Relaxed point defects in Sr2Fe2OSe2F2 (I4/mmm)

Each is one defect in a periodic cell, named by the atoms that it adds and removes. Nearby atoms may have rearranged, and its site needn't be the most stable one. Unless it was free, the lattice is the bulk crystal's, which may come from another functional.

One interstitial Ga atom (F16Fe16GaO8Se16Sr16, net moment 3 μB), relaxed in r2SCAN with the lattice free:
73
Lattice="2.0473 -6.1521 9.4269 -6.0906 2.0908 9.4423 -12.1679 -12.2909 18.8373" pbc="T T T"
F -0.059 -2.083 4.556
Sr -2.03 -2.052 6.07
Se -4.076 -4.005 7.61
Se 0.039 -4.026 7.604
Se -4.02 -0.005 7.649
Fe -3.978 -5.97 9.308
Fe -1.98 -4.06 9.42
O -6.053 2.057 9.387
Fe -6.104 -3.968 9.474
Fe -4.031 -1.943 9.479
O -6.057 -2.012 9.565
Se -4.054 -4.15 11.232
Sr -6.115 -2.056 12.589
Sr -2.006 -6.091 12.785
Sr -6.084 -6.025 12.944
F -4.047 -2.136 13.998
F -6.08 -8.202 14.123
F -2.025 -8.204 14.089
F -8.119 -2.021 14.113
F -8.134 -6.087 14.238
F -4.026 -6.096 14.235
F -6.087 -4.002 14.229
Sr -8.125 -8.23 15.521
Sr -4.032 -8.205 15.537
Sr -4.016 -4.049 15.649
Sr -8.12 -3.995 15.651
Se -10.151 -10.206 17.029
Se -6.074 -10.176 17.033
Se -6.076 -6.156 17.023
Se -10.161 -6.123 16.987
Fe -6.145 -12.163 18.707
O -8.133 -4.028 18.673
O -4.069 -12.159 18.83
Fe -8.127 -10.214 18.849
Fe -7.982 -6.109 18.822
Fe -6.093 -4.235 18.818
Fe -10.094 -8.27 18.945
O -8.142 -8.181 18.923
Fe -6.096 -8 18.872
Fe -4.199 -6.125 18.864
O -12.082 -8.426 19.133
Ga -12.158 -5.67 19.514
Se -10.079 -10.307 20.684
Se -6.089 -10.247 20.652
Se -6.132 -6.081 20.659
Se -10.124 -6.003 20.762
Sr -12.182 -12.263 22.077
Sr -12.166 -8.23 22.121
Sr -8.094 -8.203 22.14
Sr -8.082 -12.225 22.17
F -8.031 -14.385 23.426
F -10.147 -12.268 23.527
F -14.196 -8.185 23.518
F -10.142 -8.17 23.544
F -14.185 -12.266 23.562
F -12.171 -10.23 23.557
F -8.094 -10.197 23.61
Sr -10.146 -14.467 24.563
Sr -14.202 -10.204 24.995
Sr -10.147 -10.211 24.982
Se -12.16 -12.324 26.403
Fe -10.089 -13.299 27.239
Fe -12.154 -14.307 28.181
O -14.178 -10.197 28.198
Fe -10.153 -16.53 28.295
Fe -14.046 -12.3 28.272
Fe -16.187 -10.26 28.259
O -14.203 -14.329 28.433
Se -12.182 -16.46 30.053
Se -16.18 -12.22 30.102
Se -12.141 -12.158 30.189
Sr -14.164 -14.392 31.438
F -14.175 -16.351 33.009
